Relaxed structures from a DFT study of Al(CH3)3Cl adsorbed on W(110)

They can include metastable forms and reference structures, such as a clean host or a free molecule. Learned potentials proposed many of the starting structures, and made any amorphous part.

A slab (AlC3ClH9W64), relaxed in rev-vdW-DF2 with the first 32 atoms held:
78
Lattice="10.9878 0 0 -3.6626 10.3594 0 0 0 25" pbc="T T F"
W 0 0 6
W 2.747 0 6
W 5.494 0 6
W 8.241 0 6
W -0.916 2.59 6
W 1.831 2.59 6
W 4.578 2.59 6
W 7.325 2.59 6
W -1.831 5.18 6
W 0.916 5.18 6
W 3.663 5.18 6
W 6.41 5.18 6
W -2.747 7.769 6
W 0 7.769 6
W 2.747 7.769 6
W 5.494 7.769 6
W 0.916 1.295 8.243
W 3.663 1.295 8.243
W 6.41 1.295 8.243
W 9.156 1.295 8.243
W 0 3.885 8.243
W 2.747 3.885 8.243
W 5.494 3.885 8.243
W 8.241 3.885 8.243
W -0.916 6.475 8.243
W 1.831 6.475 8.243
W 4.578 6.475 8.243
W 7.325 6.475 8.243
W -1.831 9.064 8.243
W 0.916 9.064 8.243
W 3.663 9.064 8.243
W 6.41 9.064 8.243
W 0.013 0.004 10.471
W 8.24 0.003 10.495
W -0.915 2.589 10.479
W 1.831 2.59 10.478
W 4.586 2.581 10.497
W 7.319 2.598 10.481
W -1.828 5.183 10.488
W 0.919 5.176 10.485
W 3.672 5.163 10.478
W 6.401 5.191 10.485
W 0.004 7.771 10.482
W 2.745 7.769 10.502
W 5.485 7.777 10.498
W 8.232 7.775 10.49
W 1.843 10.344 10.497
W -0.903 10.355 10.498
W 0.91 1.292 12.649
W 3.626 1.295 12.629
W 9.166 1.315 12.632
W 2.737 3.882 12.644
W 8.271 3.893 12.627
W 7.376 6.439 12.646
W -0.914 6.47 12.639
W 1.819 6.455 12.643
W -1.872 9.05 12.638
W 6.429 1.357 12.741
W 0.019 3.872 12.657
W 5.477 3.887 12.708
W 4.586 6.445 12.679
W 3.614 9.114 12.711
W 6.426 9.071 12.682
W 0.917 9.029 12.774
Cl 4.979 8.124 14.592
C 5.833 2.544 14.66
H 5.692 3.695 14.714
H -0.439 8.653 14.743
Al 2.239 10.022 14.894
H 4.954 2.21 15.238
H 6.731 2.448 15.293
C 0.397 9.165 15.265
H -0.072 10.012 15.796
H 0.743 8.417 16
H 7.663 0.454 16.607
C 3.011 10.337 16.676
H 3.134 9.38 17.209
H 6.026 0.617 17.297

A slab (AlC3ClH9W64), relaxed in rev-vdW-DF2 with the first 32 atoms held:
78
Lattice="10.9878 0 0 -3.6626 10.3594 0 0 0 25" pbc="T T F"
W 0 0 6
W 2.747 0 6
W 5.494 0 6
W 8.241 0 6
W -0.916 2.59 6
W 1.831 2.59 6
W 4.578 2.59 6
W 7.325 2.59 6
W -1.831 5.18 6
W 0.916 5.18 6
W 3.663 5.18 6
W 6.41 5.18 6
W -2.747 7.769 6
W 0 7.769 6
W 2.747 7.769 6
W 5.494 7.769 6
W 0.916 1.295 8.243
W 3.663 1.295 8.243
W 6.41 1.295 8.243
W 9.156 1.295 8.243
W 0 3.885 8.243
W 2.747 3.885 8.243
W 5.494 3.885 8.243
W 8.241 3.885 8.243
W -0.916 6.475 8.243
W 1.831 6.475 8.243
W 4.578 6.475 8.243
W 7.325 6.475 8.243
W -1.831 9.064 8.243
W 0.916 9.064 8.243
W 3.663 9.064 8.243
W 6.41 9.064 8.243
W 2.755 0.004 10.48
W 8.227 0.007 10.502
W -0.907 2.594 10.467
W 1.835 2.588 10.488
W 4.593 2.577 10.495
W 7.334 2.593 10.476
W 0.916 5.182 10.49
W 3.663 5.174 10.478
W 6.41 5.173 10.475
W 9.15 5.184 10.492
W -0.009 7.775 10.49
W 2.749 7.77 10.476
W 5.487 7.779 10.504
W 8.235 7.772 10.504
W 1.849 10.347 10.497
W -3.658 10.355 10.495
W 0.921 1.31 12.646
W 3.646 1.285 12.644
W 9.182 1.329 12.646
W 5.5 3.904 12.633
W 8.245 3.911 12.645
W 4.564 6.439 12.624
W 1.828 6.456 12.636
W 0.881 9.031 12.626
W -0.001 3.871 12.655
W 2.752 3.876 12.657
W -0.872 6.435 12.661
W 7.334 6.457 12.688
W -1.815 9.055 12.692
W 6.357 9.121 12.672
W 6.411 1.315 12.769
W 3.644 9.028 12.79
Cl 7.632 8.193 14.607
H 3.433 7.849 14.758
Al 7.831 0.394 14.876
H 4.799 1.28 15.048
C 5.882 1.507 15.068
C 3.677 8.8 15.286
H 6.008 2.552 15.387
H 4.571 8.559 15.886
H 6.17 0.911 15.972
H 2.809 8.945 15.952
H 9.946 0.675 16.323
H 9.015 2.188 16.328
C 8.929 1.093 16.362
H 8.483 0.808 17.331

A slab (AlC3ClH9W64), relaxed in rev-vdW-DF2 with the first 32 atoms held:
78
Lattice="10.9878 0 0 -3.6626 10.3594 0 0 0 25" pbc="T T F"
W 0 0 6
W 2.747 0 6
W 5.494 0 6
W 8.241 0 6
W -0.916 2.59 6
W 1.831 2.59 6
W 4.578 2.59 6
W 7.325 2.59 6
W -1.831 5.18 6
W 0.916 5.18 6
W 3.663 5.18 6
W 6.41 5.18 6
W -2.747 7.769 6
W 0 7.769 6
W 2.747 7.769 6
W 5.494 7.769 6
W 0.916 1.295 8.243
W 3.663 1.295 8.243
W 6.41 1.295 8.243
W 9.156 1.295 8.243
W 0 3.885 8.243
W 2.747 3.885 8.243
W 5.494 3.885 8.243
W 8.241 3.885 8.243
W -0.916 6.475 8.243
W 1.831 6.475 8.243
W 4.578 6.475 8.243
W 7.325 6.475 8.243
W -1.831 9.064 8.243
W 0.916 9.064 8.243
W 3.663 9.064 8.243
W 6.41 9.064 8.243
W 8.24 0.002 10.484
W 10.986 0 10.492
W -0.917 2.592 10.487
W 1.828 2.592 10.492
W 4.577 2.591 10.496
W 7.321 2.597 10.486
W -1.831 5.178 10.484
W 0.92 5.174 10.488
W 3.668 5.175 10.502
W 6.405 5.189 10.493
W -2.743 7.771 10.49
W 0.001 7.77 10.484
W 2.756 7.761 10.487
W 5.495 7.772 10.487
W -0.913 10.356 10.492
W 1.831 10.357 10.479
W 3.664 1.253 12.647
W 6.428 1.265 12.648
W 1.818 6.472 12.637
W 7.348 6.487 12.639
W 3.664 9.082 12.64
W 6.423 9.08 12.648
W 0.901 1.287 12.654
W 9.155 1.303 12.659
W 5.514 3.841 12.673
W -0.001 3.875 12.66
W 2.697 3.905 12.685
W 8.228 3.882 12.658
W -0.913 6.47 12.654
W 4.59 6.506 12.724
W -1.831 9.06 12.662
W 0.925 9.058 12.655
Cl 4.018 3.3 14.769
H 5.397 5.959 14.837
H 3.634 6.627 14.752
C 4.558 6.47 15.37
H 4.909 7.439 15.746
H 1.413 5.279 16.153
Al 3.934 5.074 16.678
C 2.008 5.05 17.053
H 6.262 4.119 17.273
H 1.67 4.074 17.435
C 5.316 4.273 17.817
H 1.742 5.803 17.815
H 5.003 3.3 18.227
H 5.543 4.926 18.676

A slab (AlC3ClH9W64), relaxed in rev-vdW-DF2 with the first 32 atoms held:
78
Lattice="10.9878 0 0 -3.6626 10.3594 0 0 0 25" pbc="T T F"
W 0 0 6
W 2.747 0 6
W 5.494 0 6
W 8.241 0 6
W -0.916 2.59 6
W 1.831 2.59 6
W 4.578 2.59 6
W 7.325 2.59 6
W -1.831 5.18 6
W 0.916 5.18 6
W 3.663 5.18 6
W 6.41 5.18 6
W -2.747 7.769 6
W 0 7.769 6
W 2.747 7.769 6
W 5.494 7.769 6
W 0.916 1.295 8.243
W 3.663 1.295 8.243
W 6.41 1.295 8.243
W 9.156 1.295 8.243
W 0 3.885 8.243
W 2.747 3.885 8.243
W 5.494 3.885 8.243
W 8.241 3.885 8.243
W -0.916 6.475 8.243
W 1.831 6.475 8.243
W 4.578 6.475 8.243
W 7.325 6.475 8.243
W -1.831 9.064 8.243
W 0.916 9.064 8.243
W 3.663 9.064 8.243
W 6.41 9.064 8.243
W 2.751 0.012 10.476
W 5.495 0 10.486
W -0.915 2.592 10.485
W 1.829 2.589 10.492
W 4.579 2.59 10.495
W 7.326 2.589 10.486
W -1.833 5.185 10.492
W 0.914 5.181 10.491
W 3.662 5.182 10.492
W 6.399 5.171 10.476
W -0.005 7.769 10.492
W 2.745 7.769 10.485
W 5.497 7.768 10.495
W 8.232 7.775 10.489
W -3.66 10.357 10.495
W 4.585 10.354 10.493
W 9.155 1.32 12.646
W 8.245 3.882 12.649
W 0.92 9.061 12.649
W 3.638 9.057 12.645
W 0.919 1.288 12.653
W 3.658 1.289 12.654
W 6.405 1.298 12.657
W -0.005 3.891 12.662
W 2.745 3.886 12.661
W 5.498 3.891 12.654
W -0.888 6.455 12.684
W 1.823 6.477 12.662
W 4.585 6.474 12.653
W 7.322 6.489 12.656
W -1.846 9.063 12.657
W 6.358 9.1 12.743
C -2.124 7.329 14.427
H 7.84 6.898 14.691
H -2.06 8.437 14.692
H -1.365 6.792 15.042
Cl 6.172 9.229 15.396
H 6.419 5.915 16.547
Al 7.713 8.136 16.599
H -1.613 10.097 16.558
C 7.047 6.438 17.285
C -1.899 9.328 17.292
H 7.87 5.765 17.57
H -0.99 8.776 17.578
H 6.43 6.602 18.183
H -2.261 9.852 18.191

A slab (AlC3ClH9W64), relaxed in rev-vdW-DF2 with the first 32 atoms held:
78
Lattice="10.9878 0 0 -3.6626 10.3594 0 0 0 25" pbc="T T F"
W 0 0 6
W 2.747 0 6
W 5.494 0 6
W 8.241 0 6
W -0.916 2.59 6
W 1.831 2.59 6
W 4.578 2.59 6
W 7.325 2.59 6
W -1.831 5.18 6
W 0.916 5.18 6
W 3.663 5.18 6
W 6.41 5.18 6
W -2.747 7.769 6
W 0 7.769 6
W 2.747 7.769 6
W 5.494 7.769 6
W 0.916 1.295 8.243
W 3.663 1.295 8.243
W 6.41 1.295 8.243
W 9.156 1.295 8.243
W 0 3.885 8.243
W 2.747 3.885 8.243
W 5.494 3.885 8.243
W 8.241 3.885 8.243
W -0.916 6.475 8.243
W 1.831 6.475 8.243
W 4.578 6.475 8.243
W 7.325 6.475 8.243
W -1.831 9.064 8.243
W 0.916 9.064 8.243
W 3.663 9.064 8.243
W 6.41 9.064 8.243
W 2.737 0.001 10.493
W 5.486 0.002 10.486
W 8.238 0 10.484
W -0.904 2.584 10.487
W 1.838 2.587 10.502
W 4.577 2.591 10.496
W 7.328 2.591 10.479
W -1.831 5.179 10.484
W 0.923 5.178 10.488
W 3.66 5.182 10.492
W 6.413 5.178 10.492
W 0.001 7.77 10.484
W 2.744 7.771 10.486
W 5.493 7.771 10.492
W 8.241 7.765 10.49
W 7.323 10.357 10.487
W 6.445 1.287 12.648
W 9.141 1.288 12.641
W -0.001 3.899 12.637
W 5.534 3.897 12.647
W -1.835 9.039 12.639
W 6.4 9.047 12.648
W 0.89 1.274 12.725
W 3.711 1.29 12.673
W 2.711 3.926 12.685
W 8.25 3.878 12.655
W -0.91 6.473 12.654
W 1.84 6.479 12.66
W 4.581 6.491 12.654
W 7.33 6.476 12.662
W 0.914 9.077 12.657
W 3.655 9.063 12.659
H 1.67 0.681 14.834
H 0.49 2.151 14.759
Cl 3.725 2.88 14.768
C 0.921 1.314 15.369
H 0.108 0.677 15.739
H 1.041 4.658 16.241
Al 2.055 2.326 16.689
C 1.454 4.143 17.124
H 3.732 0.426 17.201
H 2.27 4.767 17.521
C 3.285 1.252 17.776
H 0.659 4.127 17.889
H 4.107 1.857 18.189
H 2.759 0.799 18.633

A slab (AlC3ClH9W64), relaxed in rev-vdW-DF2 with the first 32 atoms held:
78
Lattice="10.9878 0 0 -3.6626 10.3594 0 0 0 25" pbc="T T F"
W 0 0 6
W 2.747 0 6
W 5.494 0 6
W 8.241 0 6
W -0.916 2.59 6
W 1.831 2.59 6
W 4.578 2.59 6
W 7.325 2.59 6
W -1.831 5.18 6
W 0.916 5.18 6
W 3.663 5.18 6
W 6.41 5.18 6
W -2.747 7.769 6
W 0 7.769 6
W 2.747 7.769 6
W 5.494 7.769 6
W 0.916 1.295 8.243
W 3.663 1.295 8.243
W 6.41 1.295 8.243
W 9.156 1.295 8.243
W 0 3.885 8.243
W 2.747 3.885 8.243
W 5.494 3.885 8.243
W 8.241 3.885 8.243
W -0.916 6.475 8.243
W 1.831 6.475 8.243
W 4.578 6.475 8.243
W 7.325 6.475 8.243
W -1.831 9.064 8.243
W 0.916 9.064 8.243
W 3.663 9.064 8.243
W 6.41 9.064 8.243
W 2.746 0.003 10.484
W 5.494 0 10.486
W 8.239 0.001 10.491
W -0.915 2.591 10.479
W 1.822 2.593 10.491
W 4.573 2.589 10.489
W 7.321 2.588 10.484
W -1.828 5.177 10.495
W 0.91 5.189 10.518
W 3.659 5.183 10.501
W 6.397 5.183 10.48
W -2.737 7.761 10.489
W 0.017 7.773 10.473
W 2.762 7.763 10.491
W 5.512 7.765 10.484
W 7.324 10.357 10.479
W 0.921 1.278 12.632
W 9.158 1.269 12.638
W 5.539 3.848 12.645
W 8.227 3.841 12.619
W -1.821 9.104 12.623
W 0.919 9.066 12.646
W 3.661 9.069 12.648
W 6.408 9.069 12.645
W 3.672 1.307 12.664
W 6.4 1.284 12.666
W 2.785 3.856 12.672
W -0.948 6.474 12.734
W 1.788 6.522 12.697
W 4.613 6.473 12.685
W 7.335 6.494 12.701
W -0.034 3.858 12.766
Cl 3.164 5.593 14.631
H 0.002 2.636 14.723
C -2.254 6.536 14.673
H 7.574 6.666 14.686
Al 0.243 5.598 14.952
C 0.135 3.585 15.295
H 8.813 5.655 15.34
H -1.988 7.432 15.259
H 1.069 3.442 15.864
H -0.721 3.582 15.993
H 0.518 7.56 16.595
C 0.441 6.468 16.705
H 1.35 6.117 17.218
H -0.414 6.25 17.365
